Relaxed structures from a DFT study of an adlayer of atomic N on Ni(111)

They can include metastable forms and reference structures, such as a clean host or a free molecule. Learned potentials proposed many of the starting structures, and made any amorphous part.

A slab (N8Ni64, net moment 27.2 μB), relaxed in rev-vdW-DF2 with the first 32 atoms held:
72
Lattice="9.8909 0 0 -4.9455 8.5658 0 0 0 20" pbc="T T F"
Ni 0 0 6
Ni 2.473 0 6
Ni 4.946 0 6
Ni 7.418 0 6
Ni -1.236 2.141 6
Ni 1.236 2.141 6
Ni 3.709 2.141 6
Ni 6.182 2.141 6
Ni -2.473 4.283 6
Ni 0 4.283 6
Ni 2.473 4.283 6
Ni 4.946 4.283 6
Ni -3.709 6.424 6
Ni -1.236 6.424 6
Ni 1.236 6.424 6
Ni 3.709 6.424 6
Ni 0 1.428 8.019
Ni 2.473 1.428 8.019
Ni 4.946 1.428 8.019
Ni 7.418 1.428 8.019
Ni -1.236 3.569 8.019
Ni 1.236 3.569 8.019
Ni 3.709 3.569 8.019
Ni 6.182 3.569 8.019
Ni -2.473 5.71 8.019
Ni 0 5.71 8.019
Ni 2.473 5.71 8.019
Ni 4.946 5.71 8.019
Ni -3.709 7.852 8.019
Ni -1.236 7.852 8.019
Ni 1.236 7.852 8.019
Ni 3.709 7.852 8.019
Ni 1.239 0.72 10.022
Ni 6.183 0.728 10.038
Ni 8.655 0.719 10.016
Ni 0.018 2.838 10.042
Ni 2.492 2.812 10.037
Ni 7.429 2.815 10.021
Ni -1.193 4.964 10.024
Ni 0.008 7.175 10.026
Ni 4.944 7.169 10.024
Ni 3.724 0.728 10.059
Ni 4.936 2.847 10.071
Ni 1.205 4.98 10.054
Ni 3.735 4.981 10.055
Ni 6.129 4.96 10.063
Ni -2.467 7.19 10.059
Ni 2.464 7.208 10.114
N -2.469 5.703 11.147
N 2.441 5.723 11.202
Ni 0.051 0.012 12.068
Ni 2.512 0.024 12.129
Ni 1.283 2.134 12.086
Ni 6.26 2.139 12.066
Ni -1.174 2.16 12.088
Ni -2.399 4.195 12.134
Ni 2.518 4.193 12.13
Ni 0.033 8.551 12.077
Ni 0.06 4.184 12.168
Ni -1.176 6.44 12.243
Ni 3.785 6.449 12.232
Ni -3.7 6.496 12.27
Ni 7.474 0.054 12.373
Ni 3.773 2.11 12.379
Ni 5.011 4.273 12.49
Ni 1.255 6.411 12.584
N 8.872 0.82 13.17
N 2.381 1.376 13.209
N 5.173 2.709 13.282
N -0.124 5.479 13.285
N 1.147 8.052 13.302
N 4.986 5.816 13.35

A slab (N8Ni64, net moment 27.8 μB), relaxed in rev-vdW-DF2 with the first 32 atoms held:
72
Lattice="9.8909 0 0 -4.9455 8.5658 0 0 0 20" pbc="T T F"
Ni 0 0 6
Ni 2.473 0 6
Ni 4.946 0 6
Ni 7.418 0 6
Ni -1.236 2.141 6
Ni 1.236 2.141 6
Ni 3.709 2.141 6
Ni 6.182 2.141 6
Ni -2.473 4.283 6
Ni 0 4.283 6
Ni 2.473 4.283 6
Ni 4.946 4.283 6
Ni -3.709 6.424 6
Ni -1.236 6.424 6
Ni 1.236 6.424 6
Ni 3.709 6.424 6
Ni 0 1.428 8.019
Ni 2.473 1.428 8.019
Ni 4.946 1.428 8.019
Ni 7.418 1.428 8.019
Ni -1.236 3.569 8.019
Ni 1.236 3.569 8.019
Ni 3.709 3.569 8.019
Ni 6.182 3.569 8.019
Ni -2.473 5.71 8.019
Ni 0 5.71 8.019
Ni 2.473 5.71 8.019
Ni 4.946 5.71 8.019
Ni -3.709 7.852 8.019
Ni -1.236 7.852 8.019
Ni 1.236 7.852 8.019
Ni 3.709 7.852 8.019
Ni 1.232 0.721 10.021
Ni 6.178 0.722 10.029
Ni 8.657 0.731 10.017
Ni 2.488 2.807 10.04
Ni 7.433 2.814 10.046
Ni -1.193 4.963 10.046
Ni 1.204 4.967 10.033
Ni -2.477 7.189 10.042
Ni 0.009 7.167 10.015
Ni 4.944 7.167 10.031
Ni 3.722 0.726 10.062
Ni 0.004 2.832 10.062
Ni 4.936 2.842 10.068
Ni 6.138 4.948 10.086
Ni 3.746 4.97 10.054
Ni 2.472 7.185 10.055
N -2.467 5.716 11.15
N 2.44 5.711 11.173
Ni 0.025 0.014 12.071
Ni 2.462 0.022 12.121
Ni 4.991 0.014 12.095
Ni 7.412 0.018 12.106
Ni 1.264 2.147 12.084
Ni 6.211 2.103 12.057
Ni 2.507 4.194 12.133
Ni -2.415 4.219 12.24
Ni 0.088 4.252 12.17
Ni -1.201 2.115 12.343
Ni 3.759 6.446 12.26
Ni -3.736 6.475 12.272
Ni -1.203 6.487 12.277
Ni 3.727 2.098 12.393
Ni 4.989 4.244 12.507
Ni 1.306 6.426 12.485
N 8.674 0.529 13.166
N 2.325 1.364 13.212
N 5.14 2.664 13.289
N -1.097 3.634 13.255
N 0.012 7.283 13.255
N 4.958 5.787 13.357

A slab (N10Ni64, net moment 27.4 μB), relaxed in rev-vdW-DF2 with the first 32 atoms held:
74
Lattice="9.8909 0 0 -4.9455 8.5658 0 0 0 20" pbc="T T F"
Ni 0 0 6
Ni 2.473 0 6
Ni 4.946 0 6
Ni 7.418 0 6
Ni -1.236 2.141 6
Ni 1.236 2.141 6
Ni 3.709 2.141 6
Ni 6.182 2.141 6
Ni -2.473 4.283 6
Ni 0 4.283 6
Ni 2.473 4.283 6
Ni 4.946 4.283 6
Ni -3.709 6.424 6
Ni -1.236 6.424 6
Ni 1.236 6.424 6
Ni 3.709 6.424 6
Ni 0 1.428 8.019
Ni 2.473 1.428 8.019
Ni 4.946 1.428 8.019
Ni 7.418 1.428 8.019
Ni -1.236 3.569 8.019
Ni 1.236 3.569 8.019
Ni 3.709 3.569 8.019
Ni 6.182 3.569 8.019
Ni -2.473 5.71 8.019
Ni 0 5.71 8.019
Ni 2.473 5.71 8.019
Ni 4.946 5.71 8.019
Ni -3.709 7.852 8.019
Ni -1.236 7.852 8.019
Ni 1.236 7.852 8.019
Ni 3.709 7.852 8.019
Ni 1.247 0.742 10.008
Ni 8.657 0.726 10.042
Ni 2.488 2.824 10.022
Ni 7.425 2.796 10.031
Ni -1.19 4.945 10.002
Ni 3.736 4.944 10.045
Ni 0.014 7.19 10.03
Ni 4.955 7.165 9.994
Ni 3.733 0.739 10.104
Ni 6.173 0.714 10.07
Ni -0.022 2.84 10.061
Ni 4.947 2.834 10.067
Ni 6.123 4.946 10.057
Ni 1.177 4.959 10.121
Ni -2.471 7.228 10.065
Ni 2.467 7.217 10.077
N -2.458 5.702 11.068
N 2.481 5.733 11.114
Ni 1.24 2.187 11.992
Ni -4.853 8.555 11.995
Ni 6.223 2.099 12.062
Ni -2.414 4.201 12.136
Ni -1.077 6.356 12.122
Ni 2.516 4.252 12.247
Ni 3.844 6.446 12.154
Ni 7.472 0.004 12.312
Ni 2.478 0.087 12.289
Ni -1.189 2.097 12.32
Ni -3.617 6.477 12.292
Ni 0.002 8.509 12.332
Ni 3.76 2.168 12.351
Ni 5.032 4.29 12.51
Ni 0.052 4.214 12.627
Ni 1.371 6.352 12.676
N 8.903 0.572 13.194
N 2.315 1.606 13.209
N -1.345 7.679 13.223
N 5.16 2.713 13.279
N 5.011 5.852 13.334
N -1.378 3.511 13.368
N 1.302 7.952 13.41
N 1.417 4.786 13.56

A slab (N10Ni64, net moment 26.9 μB), relaxed in rev-vdW-DF2 with the first 32 atoms held:
74
Lattice="9.8909 0 0 -4.9455 8.5658 0 0 0 20" pbc="T T F"
Ni 0 0 6
Ni 2.473 0 6
Ni 4.946 0 6
Ni 7.418 0 6
Ni -1.236 2.141 6
Ni 1.236 2.141 6
Ni 3.709 2.141 6
Ni 6.182 2.141 6
Ni -2.473 4.283 6
Ni 0 4.283 6
Ni 2.473 4.283 6
Ni 4.946 4.283 6
Ni -3.709 6.424 6
Ni -1.236 6.424 6
Ni 1.236 6.424 6
Ni 3.709 6.424 6
Ni 0 1.428 8.019
Ni 2.473 1.428 8.019
Ni 4.946 1.428 8.019
Ni 7.418 1.428 8.019
Ni -1.236 3.569 8.019
Ni 1.236 3.569 8.019
Ni 3.709 3.569 8.019
Ni 6.182 3.569 8.019
Ni -2.473 5.71 8.019
Ni 0 5.71 8.019
Ni 2.473 5.71 8.019
Ni 4.946 5.71 8.019
Ni -3.709 7.852 8.019
Ni -1.236 7.852 8.019
Ni 1.236 7.852 8.019
Ni 3.709 7.852 8.019
Ni 1.245 0.709 10.033
Ni 6.173 0.731 9.999
Ni 8.669 0.722 10.025
Ni 2.495 2.847 10.013
Ni 7.43 2.822 10.021
Ni 4.955 2.854 10.038
Ni -1.185 4.944 10.009
Ni 1.22 4.919 10.049
Ni 2.467 7.104 10.01
Ni 0.027 7.177 9.951
Ni 4.916 7.179 10.044
Ni 3.693 0.744 10.08
Ni 0.012 2.83 10.084
Ni 6.171 5.022 10.143
Ni -2.476 7.196 10.052
Ni 3.697 4.979 10.235
N -2.336 5.78 11.176
N 1.13 7.303 11.461
Ni 6.311 1.962 12.028
Ni 1.373 2.093 11.987
N 3.633 5.05 12.081
Ni -0.574 6.242 12.075
Ni 2.555 8.357 12.064
Ni 0.044 0.164 12.206
Ni -1.237 2.145 12.207
Ni -2.365 4.233 12.17
Ni -0.091 8.501 12.214
Ni 3.839 2.009 12.291
Ni 1.982 5.883 12.261
Ni 5.113 4.052 12.353
Ni 0.196 4.082 12.497
Ni 4.662 6.461 12.46
Ni -2.802 6.566 12.813
N 8.5 0.671 13.165
Ni 2.661 3.868 13.237
N -1.253 7.553 13.194
N 5.263 2.534 13.256
N -1.259 3.518 13.325
Ni 2.375 0.227 13.382
N 2.404 2.05 13.44
N -4.116 7.617 13.373
N 1.27 4.914 13.612

A slab (N10Ni64, net moment 27.6 μB), relaxed in rev-vdW-DF2 with the first 32 atoms held:
74
Lattice="9.8909 0 0 -4.9455 8.5658 0 0 0 20" pbc="T T F"
Ni 0 0 6
Ni 2.473 0 6
Ni 4.946 0 6
Ni 7.418 0 6
Ni -1.236 2.141 6
Ni 1.236 2.141 6
Ni 3.709 2.141 6
Ni 6.182 2.141 6
Ni -2.473 4.283 6
Ni 0 4.283 6
Ni 2.473 4.283 6
Ni 4.946 4.283 6
Ni -3.709 6.424 6
Ni -1.236 6.424 6
Ni 1.236 6.424 6
Ni 3.709 6.424 6
Ni 0 1.428 8.019
Ni 2.473 1.428 8.019
Ni 4.946 1.428 8.019
Ni 7.418 1.428 8.019
Ni -1.236 3.569 8.019
Ni 1.236 3.569 8.019
Ni 3.709 3.569 8.019
Ni 6.182 3.569 8.019
Ni -2.473 5.71 8.019
Ni 0 5.71 8.019
Ni 2.473 5.71 8.019
Ni 4.946 5.71 8.019
Ni -3.709 7.852 8.019
Ni -1.236 7.852 8.019
Ni 1.236 7.852 8.019
Ni 3.709 7.852 8.019
Ni 1.247 0.749 9.996
Ni 2.491 2.833 10.014
Ni 7.425 2.791 10.025
Ni -1.217 4.94 9.959
Ni 3.738 4.941 10.037
Ni 0.017 7.195 9.997
Ni 4.955 7.166 9.972
Ni 3.741 0.74 10.085
Ni 6.177 0.702 10.075
Ni 8.659 0.72 10.061
Ni -0.028 2.846 10.066
Ni 4.96 2.837 10.072
Ni 6.129 4.963 10.095
Ni -2.489 7.211 10.091
Ni 2.473 7.199 10.102
Ni 1.161 4.975 10.193
N -2.446 5.7 11.115
N 2.523 5.721 11.157
Ni 1.261 2.209 11.979
Ni -0.896 6.239 12.018
Ni -4.786 8.491 11.996
Ni 6.275 2.066 12.067
Ni -2.33 4.165 12.123
Ni 3.967 6.414 12.134
Ni 2.506 0.192 12.192
Ni 3.851 2.191 12.344
Ni 2.587 4.244 12.285
Ni 2.527 8.523 12.346
Ni -1.144 2.045 12.359
Ni -0.039 8.445 12.369
Ni 5.14 4.32 12.556
Ni -3.269 6.524 12.662
Ni 0.127 4.16 12.776
Ni 1.462 6.314 12.758
N -1.557 7.51 13.073
N 8.939 0.492 13.179
N 2.381 1.672 13.179
N 5.243 2.725 13.286
N 5.134 5.901 13.347
N -1.353 3.458 13.405
N 1.265 7.928 13.427
N 1.52 4.753 13.644

A slab (N11Ni64, net moment 27.5 μB), relaxed in rev-vdW-DF2 with the first 32 atoms held:
75
Lattice="9.8909 0 0 -4.9455 8.5658 0 0 0 20" pbc="T T F"
Ni 0 0 6
Ni 2.473 0 6
Ni 4.946 0 6
Ni 7.418 0 6
Ni -1.236 2.141 6
Ni 1.236 2.141 6
Ni 3.709 2.141 6
Ni 6.182 2.141 6
Ni -2.473 4.283 6
Ni 0 4.283 6
Ni 2.473 4.283 6
Ni 4.946 4.283 6
Ni -3.709 6.424 6
Ni -1.236 6.424 6
Ni 1.236 6.424 6
Ni 3.709 6.424 6
Ni 0 1.428 8.019
Ni 2.473 1.428 8.019
Ni 4.946 1.428 8.019
Ni 7.418 1.428 8.019
Ni -1.236 3.569 8.019
Ni 1.236 3.569 8.019
Ni 3.709 3.569 8.019
Ni 6.182 3.569 8.019
Ni -2.473 5.71 8.019
Ni 0 5.71 8.019
Ni 2.473 5.71 8.019
Ni 4.946 5.71 8.019
Ni -3.709 7.852 8.019
Ni -1.236 7.852 8.019
Ni 1.236 7.852 8.019
Ni 3.709 7.852 8.019
Ni -2.411 7.151 9.949
Ni 3.768 0.729 10
Ni 1.235 0.763 9.971
Ni 4.962 2.827 10.026
Ni 6.194 4.949 10.031
Ni -1.281 4.989 10.008
Ni 1.206 5.001 10.044
Ni 3.705 4.953 10.009
Ni 4.969 7.062 10.01
Ni 6.176 0.742 10.066
Ni 8.666 0.766 10.051
Ni -0.035 2.887 10.051
Ni 7.415 2.861 10.115
Ni 2.464 7.116 10.067
Ni 2.455 2.832 10.154
Ni 0.023 7.14 10.289
N 3.786 7.81 11.175
N -3.193 8.217 11.299
N 2.138 2.59 11.953
Ni -3.477 6.553 11.982
Ni 4.873 4.158 12.057
Ni 2.424 4.354 12.141
N -0.107 6.994 12.143
Ni 7.51 0.084 12.187
Ni -0.35 5.161 12.238
Ni -1.606 8.028 12.202
Ni 0.123 0.158 12.256
Ni 3.809 1.927 12.323
Ni 6.247 2.146 12.289
Ni 7.243 4.386 12.447
Ni 1.593 6.521 12.391
Ni 4.045 6.362 12.535
Ni 0.456 2.778 12.608
N -1.096 3.719 12.957
N 5.691 5.422 13.06
Ni 5.326 0.026 13.325
N 4.981 2.9 13.266
N 2.682 5.578 13.395
Ni 1.926 1.095 13.545
N 6.851 0.963 13.612
Ni 8.366 2.006 13.558
N 3.633 0.562 13.685
N 0.132 1.249 13.718

A slab (N11Ni64, net moment 27.1 μB), relaxed in rev-vdW-DF2 with the first 32 atoms held:
75
Lattice="9.8909 0 0 -4.9455 8.5658 0 0 0 20" pbc="T T F"
Ni 0 0 6
Ni 2.473 0 6
Ni 4.946 0 6
Ni 7.418 0 6
Ni -1.236 2.141 6
Ni 1.236 2.141 6
Ni 3.709 2.141 6
Ni 6.182 2.141 6
Ni -2.473 4.283 6
Ni 0 4.283 6
Ni 2.473 4.283 6
Ni 4.946 4.283 6
Ni -3.709 6.424 6
Ni -1.236 6.424 6
Ni 1.236 6.424 6
Ni 3.709 6.424 6
Ni 0 1.428 8.019
Ni 2.473 1.428 8.019
Ni 4.946 1.428 8.019
Ni 7.418 1.428 8.019
Ni -1.236 3.569 8.019
Ni 1.236 3.569 8.019
Ni 3.709 3.569 8.019
Ni 6.182 3.569 8.019
Ni -2.473 5.71 8.019
Ni 0 5.71 8.019
Ni 2.473 5.71 8.019
Ni 4.946 5.71 8.019
Ni -3.709 7.852 8.019
Ni -1.236 7.852 8.019
Ni 1.236 7.852 8.019
Ni 3.709 7.852 8.019
Ni 1.235 0.729 10.042
Ni 6.179 0.709 10.034
Ni 2.483 2.809 10.018
Ni 4.957 2.83 10.035
Ni 7.436 2.811 10.012
Ni 3.742 4.932 10.033
Ni -1.207 4.965 10.029
Ni 0.009 7.181 10.025
Ni 4.959 7.183 10.024
Ni 3.727 0.729 10.112
Ni 8.666 0.724 10.066
Ni -0.017 2.839 10.058
Ni 1.167 4.948 10.096
Ni 6.129 4.963 10.064
Ni -2.478 7.237 10.098
Ni 2.47 7.204 10.059
N -2.488 5.729 11.109
N 2.47 5.707 11.081
Ni 1.25 2.143 12.01
Ni 6.266 2.081 12.007
Ni 3.828 6.422 12.119
Ni -1.188 2.137 12.245
Ni 3.804 2.145 12.235
Ni -2.418 4.212 12.152
Ni 2.515 4.22 12.227
Ni -1.092 6.387 12.16
Ni -4.856 8.536 12.215
Ni 0.07 8.52 12.219
Ni 2.535 8.559 12.229
Ni 5.025 4.225 12.379
Ni -3.608 6.374 12.522
Ni 2.549 0.065 12.589
Ni 0.068 4.224 12.563
Ni 1.382 6.342 12.633
N 8.74 0.692 13.237
N 2.405 1.75 13.232
N 5.189 2.676 13.209
N -1.339 3.529 13.341
N 4.847 5.674 13.342
N -1.084 7.691 13.329
N 1.341 7.941 13.362
N 1.411 4.792 13.531
N -3.775 7.893 13.454

A slab (N11Ni64, net moment 27.1 μB), relaxed in rev-vdW-DF2 with the first 32 atoms held:
75
Lattice="9.8909 0 0 -4.9455 8.5658 0 0 0 20" pbc="T T F"
Ni 0 0 6
Ni 2.473 0 6
Ni 4.946 0 6
Ni 7.418 0 6
Ni -1.236 2.141 6
Ni 1.236 2.141 6
Ni 3.709 2.141 6
Ni 6.182 2.141 6
Ni -2.473 4.283 6
Ni 0 4.283 6
Ni 2.473 4.283 6
Ni 4.946 4.283 6
Ni -3.709 6.424 6
Ni -1.236 6.424 6
Ni 1.236 6.424 6
Ni 3.709 6.424 6
Ni 0 1.428 8.019
Ni 2.473 1.428 8.019
Ni 4.946 1.428 8.019
Ni 7.418 1.428 8.019
Ni -1.236 3.569 8.019
Ni 1.236 3.569 8.019
Ni 3.709 3.569 8.019
Ni 6.182 3.569 8.019
Ni -2.473 5.71 8.019
Ni 0 5.71 8.019
Ni 2.473 5.71 8.019
Ni 4.946 5.71 8.019
Ni -3.709 7.852 8.019
Ni -1.236 7.852 8.019
Ni 1.236 7.852 8.019
Ni 3.709 7.852 8.019
Ni -2.452 7.118 9.949
Ni 3.778 0.723 10.047
Ni 6.161 0.715 10.033
Ni 4.99 2.809 9.978
Ni 2.574 2.896 10.01
Ni 6.164 4.918 10.03
Ni -1.296 4.968 10.008
Ni 1.182 5.025 10.004
Ni 3.693 4.991 10.001
Ni 2.405 7.097 10.037
Ni 8.64 0.741 10.078
Ni 7.415 2.834 10.121
Ni 4.977 7.114 10.061
Ni 1.276 0.834 10.167
Ni 0.008 2.901 10.16
Ni -0.043 7.126 10.297
N 3.65 7.758 11.181
N 1.434 2.393 11.344
N -3.448 7.954 11.269
Ni 4.54 3.908 12.017
Ni 2.057 4.115 12.094
Ni -3.576 6.324 12.065
N -0.322 6.88 12.141
Ni -1.835 7.933 12.191
Ni 2.363 8.534 12.178
Ni 5.846 1.907 12.282
Ni -0.658 5.07 12.345
Ni 1.396 6.368 12.295
Ni 3.041 1.856 12.437
Ni 6.991 4.075 12.392
Ni 3.858 6.16 12.41
Ni 4.886 8.505 12.357
Ni 0.224 2.61 12.761
N -1.323 3.561 13.028
N 5.475 5.115 12.961
N 4.475 2.592 13.156
N 2.483 5.371 13.249
Ni 0.133 8.401 13.331
N 6.586 0.816 13.605
Ni 8.104 1.838 13.617
N 3.355 0.421 13.683
N -0.095 1.089 13.781
Ni 1.605 0.592 13.943

A slab (N11Ni64, net moment 27.5 μB), relaxed in rev-vdW-DF2 with the first 32 atoms held:
75
Lattice="9.8909 0 0 -4.9455 8.5658 0 0 0 20" pbc="T T F"
Ni 0 0 6
Ni 2.473 0 6
Ni 4.946 0 6
Ni 7.418 0 6
Ni -1.236 2.141 6
Ni 1.236 2.141 6
Ni 3.709 2.141 6
Ni 6.182 2.141 6
Ni -2.473 4.283 6
Ni 0 4.283 6
Ni 2.473 4.283 6
Ni 4.946 4.283 6
Ni -3.709 6.424 6
Ni -1.236 6.424 6
Ni 1.236 6.424 6
Ni 3.709 6.424 6
Ni 0 1.428 8.019
Ni 2.473 1.428 8.019
Ni 4.946 1.428 8.019
Ni 7.418 1.428 8.019
Ni -1.236 3.569 8.019
Ni 1.236 3.569 8.019
Ni 3.709 3.569 8.019
Ni 6.182 3.569 8.019
Ni -2.473 5.71 8.019
Ni 0 5.71 8.019
Ni 2.473 5.71 8.019
Ni 4.946 5.71 8.019
Ni -3.709 7.852 8.019
Ni -1.236 7.852 8.019
Ni 1.236 7.852 8.019
Ni 3.709 7.852 8.019
Ni 3.712 0.718 10.049
Ni 6.164 0.705 9.988
Ni 8.675 0.703 10.015
Ni 0.018 2.84 10.038
Ni 4.927 2.843 10.005
Ni 7.432 2.82 10.009
Ni 6.11 4.951 10.013
Ni 2.476 7.121 10.014
Ni -2.513 7.193 10.043
Ni 0.027 7.161 10.03
Ni 4.907 7.15 9.999
Ni 1.233 0.718 10.057
Ni 2.475 2.864 10.053
Ni -1.186 4.951 10.065
Ni 1.259 4.986 10.066
Ni 3.743 5.016 10.431
N -2.522 5.687 11.038
Ni 7.38 0.042 11.936
Ni 6.191 2.105 11.944
Ni 2.511 0.038 12.111
Ni 3.716 2.095 12.134
Ni 8.593 2.088 12.126
Ni 1.156 6.444 12.125
Ni -1.227 6.489 12.103
Ni 1.185 2.078 12.181
N 4.025 5.071 12.237
Ni 4.98 8.318 12.163
Ni -0.092 4.234 12.29
Ni 7.259 4.384 12.39
Ni 2.413 4.255 12.524
Ni 3.396 6.606 13
Ni 4.987 0.012 13.111
N -0.072 1.248 13.084
N -1.377 3.473 13.231
Ni 4.992 3.855 13.198
N 5.105 1.895 13.302
N 2.452 2.607 13.27
N 1.027 5.111 13.301
N 1.734 7.734 13.264
N -1.603 7.695 13.397
N 4.991 7.167 13.51
Ni -3.215 6.681 13.646
N 6.24 4.961 13.776

A slab (N12Ni64, net moment 26.6 μB), relaxed in rev-vdW-DF2 with the first 32 atoms held:
76
Lattice="9.8909 0 0 -4.9455 8.5658 0 0 0 20" pbc="T T F"
Ni 0 0 6
Ni 2.473 0 6
Ni 4.946 0 6
Ni 7.418 0 6
Ni -1.236 2.141 6
Ni 1.236 2.141 6
Ni 3.709 2.141 6
Ni 6.182 2.141 6
Ni -2.473 4.283 6
Ni 0 4.283 6
Ni 2.473 4.283 6
Ni 4.946 4.283 6
Ni -3.709 6.424 6
Ni -1.236 6.424 6
Ni 1.236 6.424 6
Ni 3.709 6.424 6
Ni 0 1.428 8.019
Ni 2.473 1.428 8.019
Ni 4.946 1.428 8.019
Ni 7.418 1.428 8.019
Ni -1.236 3.569 8.019
Ni 1.236 3.569 8.019
Ni 3.709 3.569 8.019
Ni 6.182 3.569 8.019
Ni -2.473 5.71 8.019
Ni 0 5.71 8.019
Ni 2.473 5.71 8.019
Ni 4.946 5.71 8.019
Ni -3.709 7.852 8.019
Ni -1.236 7.852 8.019
Ni 1.236 7.852 8.019
Ni 3.709 7.852 8.019
Ni 1.228 0.716 10.043
Ni 3.721 0.706 10.027
Ni 6.199 0.689 10.01
Ni 4.977 2.819 10.006
Ni 7.441 2.796 10.01
Ni 0.037 7.149 10.008
Ni -2.491 7.226 10.031
Ni 2.481 7.16 10.018
Ni 8.678 0.706 10.114
Ni -0.024 2.83 10.108
Ni 2.473 2.86 10.123
Ni -1.184 4.983 10.052
Ni 1.201 5.03 10.08
Ni 3.701 4.998 10.07
Ni 6.115 4.97 10.05
Ni 4.906 7.151 10.084
N -2.52 5.769 11.101
N 2.426 4.367 11.193
Ni 0.095 8.478 12.031
Ni 1.252 1.964 12.136
Ni 3.821 1.978 12.077
Ni 6.257 2.037 12.066
Ni 7.461 4.181 12.076
Ni 2.517 8.408 12.126
Ni 4.975 4.147 12.198
Ni 3.698 6.263 12.227
Ni -1.203 6.46 12.174
Ni -4.822 8.398 12.314
Ni 0.114 4.288 12.411
Ni 8.675 2.094 12.468
Ni 6.235 6.253 12.577
Ni 2.546 3.823 12.987
N 7.298 1.218 13.223
N 5.053 2.687 13.183
N 2.462 7.035 13.197
Ni 2.849 0.102 13.341
N 0.102 1.306 13.316
N -1.291 3.697 13.294
N 4.817 5.47 13.346
N 2.582 1.946 13.394
N -0.606 7.63 13.445
Ni 0.837 6.509 13.542
N -3.598 7.763 13.46
N 1.254 4.818 13.705

A slab (N12Ni64, net moment 26.5 μB), relaxed in rev-vdW-DF2 with the first 32 atoms held:
76
Lattice="9.8909 0 0 -4.9455 8.5658 0 0 0 20" pbc="T T F"
Ni 0 0 6
Ni 2.473 0 6
Ni 4.946 0 6
Ni 7.418 0 6
Ni -1.236 2.141 6
Ni 1.236 2.141 6
Ni 3.709 2.141 6
Ni 6.182 2.141 6
Ni -2.473 4.283 6
Ni 0 4.283 6
Ni 2.473 4.283 6
Ni 4.946 4.283 6
Ni -3.709 6.424 6
Ni -1.236 6.424 6
Ni 1.236 6.424 6
Ni 3.709 6.424 6
Ni 0 1.428 8.019
Ni 2.473 1.428 8.019
Ni 4.946 1.428 8.019
Ni 7.418 1.428 8.019
Ni -1.236 3.569 8.019
Ni 1.236 3.569 8.019
Ni 3.709 3.569 8.019
Ni 6.182 3.569 8.019
Ni -2.473 5.71 8.019
Ni 0 5.71 8.019
Ni 2.473 5.71 8.019
Ni 4.946 5.71 8.019
Ni -3.709 7.852 8.019
Ni -1.236 7.852 8.019
Ni 1.236 7.852 8.019
Ni 3.709 7.852 8.019
Ni 1.26 0.75 10.05
Ni 4.978 2.798 10.041
Ni 7.404 2.816 10.03
Ni 0.018 2.863 9.989
Ni 2.531 2.86 9.986
Ni 6.139 4.926 10.036
Ni -2.472 7.23 10.012
Ni 0.038 7.161 10.044
Ni 3.728 0.707 10.076
Ni 6.161 0.706 10.098
Ni 8.66 0.716 10.081
Ni -1.154 4.938 10.056
Ni 1.196 4.988 10.094
Ni 3.689 4.965 10.072
Ni 2.427 7.136 10.108
Ni 4.937 7.152 10.078
N -2.458 5.712 11.027
N 3.695 6.43 11.198
N 2.971 3.728 11.608
N 8.811 0.545 11.872
Ni 1.367 2.598 12.018
Ni -1.154 2.298 12.082
Ni -1.191 6.444 12.114
Ni 6.12 2.216 12.239
Ni 4.719 4.307 12.206
Ni -3.683 6.407 12.168
Ni -0.113 8.547 12.237
Ni 2.262 8.46 12.329
Ni 3.598 2.041 12.409
Ni -2.464 4.308 12.391
Ni 2.432 5.385 12.383
Ni 0.086 4.467 12.533
Ni 0.562 0.386 12.584
Ni 4.179 6.984 13.096
N 2.026 1.403 13.155
N 5.991 3.736 13.233
N 5.009 1.363 13.297
N -1.15 3.514 13.347
Ni 0.787 6.706 13.581
N 2.485 7.16 13.598
N -4.038 7.382 13.62
N -0.846 7.408 13.599
Ni -2.419 8.262 13.567
N 1.273 4.956 13.713

A slab (N12Ni64, net moment 25.7 μB), relaxed in rev-vdW-DF2 with the first 32 atoms held:
76
Lattice="9.8909 0 0 -4.9455 8.5658 0 0 0 20" pbc="T T F"
Ni 0 0 6
Ni 2.473 0 6
Ni 4.946 0 6
Ni 7.418 0 6
Ni -1.236 2.141 6
Ni 1.236 2.141 6
Ni 3.709 2.141 6
Ni 6.182 2.141 6
Ni -2.473 4.283 6
Ni 0 4.283 6
Ni 2.473 4.283 6
Ni 4.946 4.283 6
Ni -3.709 6.424 6
Ni -1.236 6.424 6
Ni 1.236 6.424 6
Ni 3.709 6.424 6
Ni 0 1.428 8.019
Ni 2.473 1.428 8.019
Ni 4.946 1.428 8.019
Ni 7.418 1.428 8.019
Ni -1.236 3.569 8.019
Ni 1.236 3.569 8.019
Ni 3.709 3.569 8.019
Ni 6.182 3.569 8.019
Ni -2.473 5.71 8.019
Ni 0 5.71 8.019
Ni 2.473 5.71 8.019
Ni 4.946 5.71 8.019
Ni -3.709 7.852 8.019
Ni -1.236 7.852 8.019
Ni 1.236 7.852 8.019
Ni 3.709 7.852 8.019
Ni 3.7 0.709 10.021
Ni 2.539 2.794 9.974
Ni 4.948 2.866 10.007
Ni -0.001 7.176 9.966
Ni 1.254 0.73 10.114
Ni 6.137 0.704 10.056
Ni 8.625 0.674 10.063
Ni 0.008 2.873 10.068
Ni 7.424 2.868 10.059
Ni -1.15 5.003 10.074
Ni 1.278 4.987 10.149
Ni 3.76 5.018 10.103
Ni 6.178 4.977 10.056
Ni 2.463 7.117 10.055
Ni 4.944 7.137 10.054
Ni -2.448 7.167 10.221
N 2.555 4.127 11.15
N -2.444 5.583 11.186
N 7.405 1.466 11.29
N 0.37 1.732 11.468
Ni 4.81 0.133 12.038
Ni 0.755 6.441 12.041
Ni 9.84 0.042 12.15
Ni 5.938 2.217 12.126
Ni 2.399 8.441 12.246
Ni 1.552 2.914 12.281
Ni 3.831 6.432 12.317
Ni 2.373 0.22 12.42
Ni -1.15 2.389 12.382
Ni 3.958 3.977 12.49
Ni -3.489 6.462 12.506
Ni -1.375 4.866 12.638
N 2.258 6.853 13.067
N 5.022 5.42 13.156
N -3.878 7.999 13.335
N 3.842 0.271 13.536
N 7.822 3.438 13.478
N 0.001 5.649 13.548
N 5.042 2.719 13.564
Ni 6.197 4.133 13.63
Ni -1.112 7.058 13.576
Ni 1.794 5.137 13.685
Ni 3.416 1.997 13.896
N 2.366 3.46 13.852
